Relaxed crystal structures

BeSeO4 (I-4), relaxed in r2SCAN+rVV10:
{"group": "I-4", "cell": {"a": 4.587, "c": 7.101}, "sites": [["Se", "2a", 0, 0, 0], ["Be", "2c", 0, 0.5, 0.25], ["O", "8g", 0.1629, 0.2499, 0.1276]]}

Lu2O2Se (P-3m1), relaxed in r2SCAN+rVV10:
{"group": "P-3m1", "cell": {"a": 3.728, "c": 6.657}, "sites": [["Lu", "2d", "1/3", "2/3", 0.2911], ["O", "2d", "1/3", "2/3", 0.6259], ["Se", "1a", 0, 0, 0]]}

Lu2O2Se (P63/mmc), relaxed in r2SCAN+rVV10:
{"group": "P6_3/mmc", "cell": {"a": 3.725, "c": 13.345}, "sites": [["Lu", "4f", "1/3", "2/3", 0.1042], ["O", "4f", "1/3", "2/3", 0.5633], ["Se", "2b", 0, 0, 0.25]]}

SiOSe (I212121), relaxed in r2SCAN+rVV10:
{"group": "I2_12_12_1", "cell": {"a": 5.988, "b": 4.762, "c": 8.496}, "sites": [["Si", "4c", 0, 0.25, 0.1399], ["O", "4a", 0.1044, 0, 0.25], ["Se", "4b", 0.25, 0.5015, 0]]}

BeSeO4 (P3121), relaxed in r2SCAN+rVV10:
{"group": "P3_121", "cell": {"a": 4.705, "c": 10.648}, "sites": [["Be", "3a", 0.4562, 0, "1/3"], ["Se", "3b", 0.454, 0, "5/6"], ["O", "6c", 0.3967, 0.2942, 0.3801], ["O", "6c", 0.3964, 0.2984, 0.8799]]}

BeSeO4 (C2221), relaxed in r2SCAN+rVV10:
{"group": "C222_1", "cell": {"a": 6.687, "b": 6.597, "c": 6.477}, "sites": [["Se", "4a", 0.3255, 0, 0], ["Be", "4b", 0, 0.1745, 0.25], ["O", "8c", 0.1943, 0.0312, 0.2113], ["O", "8c", 0.4706, 0.1968, 0.9611]]}
